Relaxed surfaces of GdPd2Si2 (I4/mmm)

Miller indices refer to the conventional cell with roughly a = 4.2 Å, c = 9.9 Å. A slab's termination, or an adsorbate's site, needn't be the most stable one. Unless it was free, the lattice is the bulk crystal's, which may come from another functional.

A (112) slab (8 Gd, 16 Pd and 16 Si atoms), relaxed in RPBE:
40
Lattice="8.3418 0 0 0.1708 8.341 0 0 0 24.2736" pbc="T T F"
Si 6.571 1.811 7.751
Si 2.486 5.981 7.751
Pd 4.245 2.132 8.37
Gd 1.079 3.161 8.377
Pd 6.3 4.145 8.37
Pd 0.159 6.302 8.37
Gd 5.335 7.331 8.377
Pd 2.215 8.315 8.37
Si 7.996 0.358 8.874
Si 3.911 4.529 8.874
Si 3.369 0.825 10.211
Si 7.625 4.996 10.211
Pd 0.985 1.131 10.87
Gd 6.209 2.184 10.892
Pd 3.111 3.216 10.87
Pd 5.242 5.302 10.87
Gd 2.123 6.355 10.892
Pd 7.367 7.386 10.87
Si 0.7 3.55 11.433
Si 4.956 7.72 11.433
Si 4.459 3.97 12.841
Si 0.373 8.141 12.841
Pd 6.133 0.134 13.404
Gd 3.036 1.166 13.381
Pd 8.259 2.218 13.403
Pd 2.048 4.305 13.404
Gd 7.292 5.336 13.381
Pd 4.174 6.389 13.403
Si 5.876 2.525 14.062
Si 1.79 6.695 14.062
Si 1.248 2.992 15.399
Si 5.504 7.162 15.399
Gd 8.166 0.189 15.897
Pd 5 1.218 15.904
Pd 7.201 3.376 15.904
Gd 4.08 4.359 15.897
Pd 0.914 5.388 15.904
Pd 3.115 7.546 15.904
Si 2.673 1.539 16.522
Si 6.929 5.71 16.522

A (112) slab with H added as an adsorbate (8 Gd, 1 H, 16 Pd and 16 Si atoms, net moment 0.1 μB), relaxed in RPBE with the first 20 atoms held:
41
Lattice="8.3418 0 0 0.1708 8.341 0 0 0 24.2736" pbc="T T F"
Si 6.571 1.811 6.501
Si 2.486 5.981 6.501
Pd 4.245 2.132 7.12
Gd 1.079 3.161 7.127
Pd 6.3 4.145 7.12
Pd 0.159 6.302 7.12
Gd 5.335 7.331 7.127
Pd 2.215 8.315 7.12
Si 7.996 0.358 7.624
Si 3.911 4.529 7.624
Si 3.369 0.825 8.961
Si 7.625 4.996 8.961
Pd 0.985 1.131 9.62
Gd 6.209 2.184 9.642
Pd 3.111 3.216 9.62
Pd 5.242 5.302 9.62
Gd 2.123 6.355 9.642
Pd 7.367 7.386 9.62
Si 0.7 3.55 10.183
Si 4.956 7.72 10.183
Si 4.472 3.969 11.586
Si 0.375 8.127 11.586
Gd 3.043 1.158 12.117
Pd 8.261 2.201 12.131
Pd 2.066 4.301 12.131
Pd 6.139 0.094 12.18
Gd 7.307 5.322 12.159
Pd 4.214 6.382 12.181
Si 5.873 2.499 12.795
Si 1.816 6.696 12.794
Si 1.244 2.995 14.112
Si 5.491 7.175 14.186
Gd 8.175 0.225 14.612
Pd 7.207 3.39 14.621
Gd 4.041 4.35 14.614
Pd 0.896 5.383 14.62
Pd 4.991 1.228 14.655
Pd 3.103 7.553 14.656
Si 2.663 1.547 15.261
Si 6.939 5.695 15.392
H 6.665 5.975 16.858

A (112) slab with H added as an adsorbate (8 Gd, 1 H, 16 Pd and 16 Si atoms), relaxed in RPBE with the first 20 atoms held:
41
Lattice="8.3418 0 0 0.1708 8.341 0 0 0 24.2736" pbc="T T F"
Si 6.571 1.811 6.501
Si 2.486 5.981 6.501
Pd 4.245 2.132 7.12
Gd 1.079 3.161 7.127
Pd 6.3 4.145 7.12
Pd 0.159 6.302 7.12
Gd 5.335 7.331 7.127
Pd 2.215 8.315 7.12
Si 7.996 0.358 7.624
Si 3.911 4.529 7.624
Si 3.369 0.825 8.961
Si 7.625 4.996 8.961
Pd 0.985 1.131 9.62
Gd 6.209 2.184 9.642
Pd 3.111 3.216 9.62
Pd 5.242 5.302 9.62
Gd 2.123 6.355 9.642
Pd 7.367 7.386 9.62
Si 0.7 3.55 10.183
Si 4.956 7.72 10.183
Si 4.455 3.975 11.58
Si 0.383 8.132 11.587
Pd 6.14 0.15 12.143
Gd 3.05 1.169 12.13
Pd 8.243 2.213 12.143
Gd 7.288 5.322 12.13
Pd 2.051 4.29 12.156
Pd 4.188 6.386 12.155
Si 5.865 2.536 12.803
Si 1.803 6.683 12.826
Si 1.206 2.971 14.142
Si 5.527 7.204 14.143
Gd 4.062 4.379 14.638
Pd 0.882 5.344 14.621
Pd 3.161 7.579 14.62
Gd 8.174 0.182 14.662
Pd 5.067 1.267 14.772
Pd 7.151 3.309 14.771
Si 2.7 1.557 15.225
Si 6.911 5.683 15.225
H 6.637 1.749 15.616

A (112) slab with CO added as an adsorbate (1 C, 8 Gd, 1 O, 16 Pd and 16 Si atoms), relaxed in RPBE with the first 20 atoms held:
42
Lattice="8.3418 0 0 0.1708 8.341 0 0 0 24.2736" pbc="T T F"
Si 6.571 1.811 6.501
Si 2.486 5.981 6.501
Pd 4.245 2.132 7.12
Gd 1.079 3.161 7.127
Pd 6.3 4.145 7.12
Pd 0.159 6.302 7.12
Gd 5.335 7.331 7.127
Pd 2.215 8.315 7.12
Si 7.996 0.358 7.624
Si 3.911 4.529 7.624
Si 3.369 0.825 8.961
Si 7.625 4.996 8.961
Pd 0.985 1.131 9.62
Gd 6.209 2.184 9.642
Pd 3.111 3.216 9.62
Pd 5.242 5.302 9.62
Gd 2.123 6.355 9.642
Pd 7.367 7.386 9.62
Si 0.7 3.55 10.183
Si 4.956 7.72 10.183
Si 4.448 3.981 11.573
Si 0.379 8.135 11.594
Gd 3.044 1.171 12.121
Gd 7.286 5.328 12.122
Pd 6.132 0.149 12.159
Pd 8.244 2.22 12.159
Pd 2.047 4.295 12.15
Pd 4.183 6.39 12.15
Si 5.859 2.541 12.763
Si 1.803 6.682 12.833
Si 1.244 2.943 14.135
Si 5.553 7.165 14.135
Gd 4.074 4.366 14.614
Pd 0.873 5.318 14.612
Pd 3.186 7.586 14.613
Gd 8.215 0.139 14.66
Pd 5.132 1.256 14.815
Pd 7.16 3.244 14.814
Si 2.731 1.555 15.246
Si 6.913 5.652 15.246
C 6.53 1.857 16.271
O 6.557 1.831 17.45
